Relaxed structures from a DFT study of B on In's site at the P core of the Lomer edge dislocation in InP (F-43m)

They can include metastable forms and reference structures, such as a clean host or a free molecule. Learned potentials proposed many of the starting structures, and made any amorphous part.

The defect in the dipole's cell (BIn279P280, charge +2, net moment 2 μB), relaxed in r2SCAN:
560
Lattice="20.6708 -20.9767 -2.0937 20.6722 20.9767 2.0832 0 0 16.707" pbc="T T T"
In 20.699 -18.76 -0.006
P 22.859 -17.253 -0.006
P 18.722 -17.211 -0.005
In 21.263 -12.769 -0.006
In 25.399 -12.793 -0.006
In 17.211 -12.66 0.001
In 13.102 -12.51 -0.036
P 23.347 -11.255 -0.005
P 27.553 -11.331 -0.007
P 19.276 -11.202 -0.003
P 11.018 -11.121 -0.01
P 15.206 -11.148 -0.017
In 8.94 -6.95 0
In 13.101 -6.948 -0.001
In 17.19 -6.843 -0.003
In 21.202 -6.742 -0.004
In 25.364 -6.715 -0.006
In 29.583 -6.631 -0.008
In 33.8 -6.634 -0.009
P 11.02 -5.572 -0.001
P 6.94 -5.44 -0.001
P 15.102 -5.44 -0.002
P 19.117 -5.231 -0.004
P 23.23 -5.22 -0.005
P 35.973 -5.165 -0.009
P 27.42 -5.149 -0.01
P 31.69 -5.041 -0.006
In 9.533 -1.363 0
In 12.506 -1.362 -0.002
In 1.564 -0.762 0.001
In 5.723 -0.833 0
In 16.316 -0.832 -0.004
In 20.467 -0.761 -0.007
In 24.665 -0.736 -0.006
In 38.682 -0.731 -0.009
In 34.356 -0.616 -0.035
P 29.388 -2.016 2.019
In 33.432 2.75 2.038
In 29.902 2.777 1.962
In 25.546 8.257 2.039
P 20.233 -20.205 2.083
In 23.125 -15.775 2.082
In 19.004 -15.746 2.084
P 25.285 -14.307 2.083
P 21.109 -14.245 2.084
P 17.108 -14.098 2.084
In 19.293 -9.758 2.087
In 27.55 -9.777 2.082
In 31.693 -9.784 2.08
In 11.021 -9.725 2.081
In 15.213 -9.739 2.07
In 23.368 -9.749 2.083
P 8.915 -8.359 2.079
P 13.123 -8.356 2.079
P 17.251 -8.271 2.08
P 21.307 -8.219 2.085
P 25.452 -8.237 2.082
P 29.621 -8.186 2.082
In 11.019 -4.208 2.105
In 7.038 -4.026 2.084
In 15.003 -4.024 2.081
In 18.899 -3.769 2.084
In 23.016 -3.735 2.083
In 27.291 -3.602 2.055
In 36.118 -3.642 2.072
In 31.684 -3.468 2.069
P 9.1 -2.619 2.136
P 12.939 -2.619 2.134
P 5.26 -2.271 2.086
P 16.781 -2.269 2.083
P 20.872 -2.217 2.082
P 25.04 -2.199 2.081
P 38.346 -2.204 2.079
P 34.016 -2.087 2.065
In 8.525 2.035 2.094
In 13.515 2.035 2.093
In 4.215 2.197 2.091
In 17.824 2.197 2.089
In 22.003 2.216 2.088
In 26.092 2.247 2.09
In 37.273 2.249 2.078
P 11.021 3.239 2.09
P 6.471 3.617 2.083
P 15.57 3.617 2.081
P 19.849 3.722 2.085
P 23.978 3.762 2.086
P 27.793 4.07 2.07
P 35.553 4.054 2.073
P 31.68 4.482 2.074
In 8.946 8.036 2.086
In 13.104 8.034 2.084
In 17.326 8.177 2.082
In 21.47 8.196 2.077
In 29.585 8.496 2.072
P 11.025 9.626 2.086
P 15.171 9.64 2.084
P 19.383 9.709 2.082
P 23.477 9.735 2.065
P 27.487 9.848 2.073
In 25.522 14.137 2.081
In 17.359 14.248 2.084
In 21.517 14.226 2.081
P 23.594 15.748 2.082
P 19.487 15.751 2.082
P 30.567 1.405 4.104
P 32.797 1.386 4.148
In 20.707 -18.76 4.171
P 22.864 -17.252 4.172
P 18.73 -17.211 4.172
In 21.265 -12.767 4.173
In 25.4 -12.791 4.17
In 17.205 -12.667 4.173
In 13.129 -12.469 4.174
P 23.349 -11.251 4.173
P 27.552 -11.328 4.172
P 19.273 -11.207 4.173
P 11.019 -11.115 4.174
P 15.228 -11.118 4.174
In 8.928 -6.974 4.175
In 13.112 -6.97 4.174
In 17.179 -6.851 4.172
In 21.201 -6.74 4.172
In 25.372 -6.703 4.163
In 29.584 -6.622 4.166
In 33.801 -6.627 4.165
P 11.019 -5.617 4.174
P 6.945 -5.442 4.175
P 15.095 -5.439 4.173
P 19.109 -5.237 4.171
P 23.23 -5.218 4.171
P 35.974 -5.157 4.163
P 27.427 -5.128 4.151
P 31.692 -5.029 4.159
In 9.656 -1.175 4.174
In 12.387 -1.176 4.174
In 1.566 -0.762 4.176
In 5.714 -0.836 4.175
In 16.327 -0.835 4.173
In 20.474 -0.764 4.171
In 24.682 -0.731 4.17
In 38.702 -0.733 4.167
In 28.976 -0.627 4.16
In 34.411 -0.635 4.163
P 7.928 0.634 4.175
P 14.113 0.635 4.174
P 3.754 0.748 4.176
P 18.287 0.748 4.173
P 22.477 0.77 4.173
P 26.693 0.83 4.173
P 36.688 0.828 4.167
In 11.021 4.847 4.174
In 6.662 5.116 4.175
In 15.38 5.114 4.173
In 19.586 5.2 4.173
In 23.705 5.227 4.172
In 27.693 5.492 4.167
In 35.68 5.485 4.164
In 31.683 5.814 4.174
P 8.918 6.467 4.175
P 13.124 6.466 4.174
P 17.427 6.668 4.174
P 21.603 6.727 4.172
P 25.597 6.88 4.168
P 29.581 7.125 4.171
P 33.791 7.119 4.165
In 15.169 11.195 4.172
In 19.356 11.216 4.17
In 23.435 11.193 4.155
In 27.487 11.248 4.161
P 17.272 12.728 4.172
P 21.421 12.74 4.165
P 25.452 12.714 4.167
P 13.097 12.788 4.173
In 19.703 17.235 4.172
In 23.814 17.207 4.171
P 21.841 18.759 4.172
In 11.02 -4.209 6.244
P 9.101 -2.619 6.213
P 12.939 -2.62 6.213
P 20.24 -20.206 6.259
In 23.124 -15.775 6.26
In 19.003 -15.746 6.261
P 25.282 -14.303 6.259
P 21.109 -14.245 6.26
P 17.108 -14.097 6.263
In 19.295 -9.757 6.258
In 27.551 -9.771 6.259
In 31.693 -9.779 6.258
In 11.021 -9.724 6.268
In 15.215 -9.739 6.277
In 23.375 -9.741 6.259
P 8.915 -8.359 6.27
P 13.124 -8.356 6.269
P 17.252 -8.269 6.265
P 21.309 -8.218 6.259
P 25.459 -8.222 6.259
P 29.622 -8.177 6.258
In 7.039 -4.027 6.266
In 15.003 -4.026 6.266
In 18.896 -3.772 6.259
In 23.014 -3.733 6.26
In 27.27 -3.639 6.258
In 36.125 -3.649 6.256
In 31.694 -3.491 6.257
P 5.261 -2.271 6.265
P 16.78 -2.271 6.262
P 20.868 -2.22 6.259
P 25.039 -2.2 6.259
P 38.351 -2.206 6.255
P 29.37 -2.088 6.258
P 34.025 -2.099 6.257
In 8.526 2.035 6.256
In 13.514 2.034 6.255
In 4.218 2.197 6.261
In 17.821 2.195 6.258
In 22.001 2.215 6.26
In 26.092 2.247 6.259
In 37.285 2.248 6.255
In 29.911 2.745 6.258
In 33.459 2.746 6.257
P 11.02 3.239 6.259
P 6.473 3.618 6.268
P 15.567 3.617 6.266
P 19.845 3.723 6.261
P 23.977 3.763 6.26
P 27.805 4.061 6.258
P 35.568 4.059 6.257
P 31.685 4.459 6.258
In 8.944 8.038 6.264
In 13.098 8.037 6.263
In 17.314 8.182 6.261
In 21.45 8.203 6.26
In 25.502 8.312 6.259
In 29.577 8.515 6.258
P 11.021 9.63 6.264
P 15.162 9.646 6.263
P 19.368 9.717 6.261
P 23.437 9.768 6.259
P 27.477 9.863 6.259
In 25.526 14.13 6.259
In 21.524 14.215 6.26
In 17.359 14.251 6.259
P 19.495 15.745 6.259
P 23.599 15.743 6.259
In 20.699 -18.76 8.35
P 22.859 -17.254 8.348
P 18.722 -17.212 8.349
In 21.264 -12.767 8.348
In 25.4 -12.792 8.348
In 17.211 -12.66 8.345
P 23.349 -11.252 8.346
P 27.553 -11.329 8.345
P 19.276 -11.201 8.348
In 8.941 -6.949 8.349
In 13.102 -6.948 8.349
In 17.191 -6.842 8.349
In 21.204 -6.741 8.348
In 29.585 -6.622 8.349
In 33.801 -6.627 8.35
P 11.021 -5.571 8.35
P 19.119 -5.23 8.349
P 23.232 -5.218 8.347
In 9.534 -1.364 8.35
In 12.507 -1.364 8.349
In 16.314 -0.834 8.35
In 20.465 -0.767 8.349
In 24.679 -0.731 8.348
In 38.706 -0.734 8.343
P 14.045 0.615 8.35
P 18.272 0.75 8.349
P 22.469 0.768 8.346
P 26.69 0.83 8.345
P 36.691 0.827 8.343
In 19.587 5.2 8.349
In 23.706 5.227 8.348
In 27.694 5.492 8.349
In 35.68 5.485 8.349
In 31.683 5.814 8.341
P 17.43 6.672 8.35
P 21.603 6.728 8.349
P 25.597 6.881 8.35
P 29.581 7.125 8.345
P 33.791 7.119 8.349
In 19.706 17.234 8.348
In 23.816 17.207 8.347
P 21.844 18.759 8.348
In 13.103 -12.51 8.383
P 11.018 -11.121 8.359
P 15.206 -11.148 8.363
In 25.373 -6.703 8.354
P 6.941 -5.44 8.351
P 15.102 -5.439 8.35
P 35.972 -5.156 8.35
P 27.428 -5.128 8.365
P 31.692 -5.028 8.356
In 1.574 -0.764 8.352
In 5.728 -0.834 8.351
In 28.975 -0.627 8.356
In 34.412 -0.635 8.35
P 7.997 0.615 8.351
P 3.768 0.75 8.352
P 30.567 1.404 8.411
P 32.797 1.386 8.366
In 11.021 4.84 8.351
In 6.659 5.123 8.353
In 15.382 5.122 8.35
P 8.92 6.466 8.352
P 13.122 6.465 8.351
In 15.168 11.199 8.352
In 19.353 11.217 8.353
In 23.434 11.194 8.364
In 27.487 11.248 8.356
P 17.27 12.733 8.351
P 21.42 12.74 8.355
P 25.452 12.714 8.351
P 13.095 12.796 8.351
P 20.217 -20.205 10.437
In 23.124 -15.777 10.436
In 19.003 -15.749 10.438
P 25.285 -14.308 10.435
P 21.108 -14.246 10.436
P 17.119 -14.085 10.436
In 19.296 -9.756 10.437
In 27.551 -9.777 10.435
In 31.695 -9.784 10.434
In 11.021 -9.709 10.438
In 15.223 -9.724 10.434
In 23.37 -9.749 10.435
P 8.916 -8.347 10.436
P 13.128 -8.348 10.434
P 17.26 -8.261 10.438
P 21.31 -8.218 10.436
P 25.454 -8.237 10.435
P 29.622 -8.186 10.434
In 7.039 -4.024 10.435
In 15.004 -4.023 10.434
In 18.901 -3.767 10.438
In 23.016 -3.735 10.435
In 36.118 -3.641 10.441
In 31.684 -3.467 10.445
P 5.26 -2.269 10.438
P 16.782 -2.268 10.438
P 20.874 -2.215 10.44
P 25.04 -2.199 10.437
P 38.345 -2.202 10.433
P 34.016 -2.086 10.448
In 8.525 2.034 10.447
In 13.516 2.034 10.445
In 4.215 2.196 10.444
In 17.824 2.196 10.439
In 22.003 2.215 10.432
In 26.092 2.247 10.429
In 37.273 2.248 10.433
P 11.021 3.238 10.444
P 6.471 3.616 10.436
P 15.57 3.616 10.434
P 19.849 3.722 10.436
P 23.978 3.762 10.433
P 27.793 4.07 10.446
P 35.553 4.054 10.441
P 31.68 4.482 10.441
In 8.946 8.038 10.44
In 13.104 8.036 10.44
In 17.325 8.178 10.442
In 21.469 8.197 10.443
In 29.585 8.496 10.444
P 11.025 9.629 10.439
P 15.17 9.643 10.439
P 19.382 9.711 10.441
P 27.487 9.849 10.444
In 25.523 14.137 10.436
In 21.517 14.226 10.439
In 17.357 14.253 10.441
P 23.595 15.748 10.437
P 19.488 15.752 10.439
In 11.021 -4.207 10.455
In 27.291 -3.601 10.461
P 9.101 -2.618 10.487
P 12.94 -2.617 10.487
P 29.388 -2.015 10.497
In 33.432 2.75 10.477
In 25.546 8.257 10.478
P 23.477 9.736 10.454
In 29.902 2.777 10.554
In 20.69 -18.76 12.525
P 22.854 -17.254 12.525
P 18.709 -17.214 12.526
In 21.265 -12.769 12.525
In 25.401 -12.793 12.523
In 17.212 -12.656 12.526
In 13.129 -12.466 12.527
P 23.349 -11.255 12.523
P 27.554 -11.331 12.523
P 19.28 -11.202 12.526
P 11.026 -11.101 12.528
P 15.228 -11.117 12.527
In 8.929 -6.96 12.528
In 13.114 -6.962 12.528
In 17.186 -6.84 12.526
In 21.201 -6.741 12.525
In 25.364 -6.715 12.523
In 29.583 -6.631 12.523
In 33.801 -6.633 12.523
P 11.022 -5.609 12.528
P 6.944 -5.433 12.529
P 15.098 -5.434 12.528
P 19.115 -5.23 12.526
P 23.23 -5.22 12.524
P 35.974 -5.164 12.522
P 27.42 -5.149 12.526
P 31.691 -5.041 12.521
In 9.654 -1.176 12.528
In 12.386 -1.175 12.529
In 1.555 -0.76 12.53
In 5.71 -0.834 12.529
In 16.329 -0.834 12.528
In 20.476 -0.759 12.529
In 24.669 -0.737 12.525
In 38.678 -0.729 12.521
In 34.355 -0.616 12.549
P 7.926 0.634 12.529
P 14.115 0.633 12.526
P 3.747 0.747 12.53
P 18.291 0.748 12.524
P 22.482 0.771 12.519
P 26.672 0.821 12.51
P 36.654 0.831 12.521
In 11.026 4.846 12.529
In 6.663 5.114 12.529
In 15.394 5.112 12.529
In 19.616 5.193 12.531
In 23.752 5.215 12.534
In 35.697 5.505 12.511
P 8.921 6.465 12.528
P 13.133 6.463 12.528
P 17.448 6.66 12.528
P 21.64 6.714 12.529
P 29.596 7.117 12.54
In 15.171 11.195 12.528
In 19.358 11.216 12.528
In 23.433 11.203 12.528
In 27.49 11.259 12.523
P 17.273 12.728 12.527
P 21.418 12.746 12.527
P 25.453 12.72 12.525
P 13.098 12.788 12.528
In 19.702 17.239 12.527
In 23.815 17.211 12.524
P 21.841 18.761 12.524
In 28.986 -0.505 12.596
P 32.702 1.415 12.59
In 27.812 5.369 12.622
In 31.65 5.735 12.587
P 25.7 6.8 12.567
P 33.751 7.067 12.562
P 30.471 1.652 12.881
P 20.225 -20.207 14.614
In 23.123 -15.776 14.612
In 19.002 -15.749 14.613
P 25.282 -14.304 14.612
P 21.107 -14.246 14.613
P 17.119 -14.084 14.616
In 19.296 -9.757 14.614
In 23.37 -9.75 14.612
In 27.55 -9.778 14.612
In 31.695 -9.786 14.61
In 11.021 -9.71 14.618
In 15.222 -9.724 14.62
P 8.916 -8.347 14.621
P 13.127 -8.348 14.621
P 17.26 -8.261 14.615
P 21.31 -8.218 14.614
P 25.452 -8.238 14.612
P 29.622 -8.188 14.611
In 11.021 -4.206 14.601
In 7.039 -4.023 14.623
In 15.003 -4.023 14.621
In 18.898 -3.768 14.615
In 23.013 -3.738 14.614
In 36.121 -3.652 14.61
In 27.269 -3.631 14.612
In 31.675 -3.495 14.611
P 9.101 -2.617 14.569
P 12.94 -2.618 14.569
P 5.26 -2.269 14.62
P 16.782 -2.269 14.618
P 20.871 -2.217 14.614
P 25.035 -2.202 14.613
P 38.34 -2.203 14.609
P 29.365 -2.077 14.612
P 34.005 -2.117 14.61
In 8.527 2.034 14.61
In 13.534 2.036 14.608
In 4.211 2.196 14.615
In 17.868 2.2 14.612
In 22.108 2.222 14.613
In 37.254 2.249 14.609
In 26.283 2.253 14.613
B 30.11 2.826 14.611
In 33.473 2.793 14.611
P 11.028 3.238 14.612
P 6.471 3.616 14.621
P 15.597 3.613 14.619
P 19.915 3.714 14.614
P 24.127 3.75 14.613
P 28.31 3.763 14.611
P 35.567 4.095 14.611
P 31.46 4.236 14.611
In 8.947 8.036 14.617
In 13.106 8.034 14.616
In 17.327 8.176 14.613
In 21.47 8.195 14.613
In 25.531 8.284 14.612
In 29.588 8.525 14.612
P 11.026 9.626 14.615
P 15.172 9.64 14.615
P 19.384 9.708 14.614
P 23.465 9.749 14.613
P 27.484 9.865 14.612
In 25.527 14.141 14.613
In 17.36 14.249 14.615
In 21.52 14.228 14.614
P 23.597 15.75 14.613
P 19.489 15.752 14.615
P 30.471 1.652 16.341
In 28.985 -0.505 16.627
P 32.702 1.415 16.632
In 27.812 5.369 16.601
In 31.65 5.735 16.635
P 7.994 0.616 16.706
P 14.047 0.616 16.706
P 3.762 0.75 16.707
P 18.277 0.751 16.705
P 22.474 0.769 16.708
P 26.669 0.82 16.716
P 36.657 0.829 16.698
In 11.026 4.84 16.704
In 6.66 5.123 16.705
In 15.397 5.121 16.701
In 19.617 5.194 16.697
In 23.753 5.216 16.692
In 35.697 5.505 16.709
P 8.923 6.464 16.705
P 13.132 6.462 16.703
P 17.452 6.664 16.701
P 21.641 6.715 16.698
P 25.701 6.8 16.657
P 29.596 7.117 16.683
P 33.751 7.068 16.659
In 15.171 11.193 16.703
In 19.357 11.214 16.701
In 23.433 11.202 16.698
In 27.49 11.259 16.701
P 17.274 12.726 16.702
P 21.418 12.745 16.7
P 25.452 12.72 16.7
P 13.098 12.786 16.704
In 19.7 17.24 16.703
In 23.813 17.211 16.702
P 21.839 18.761 16.702
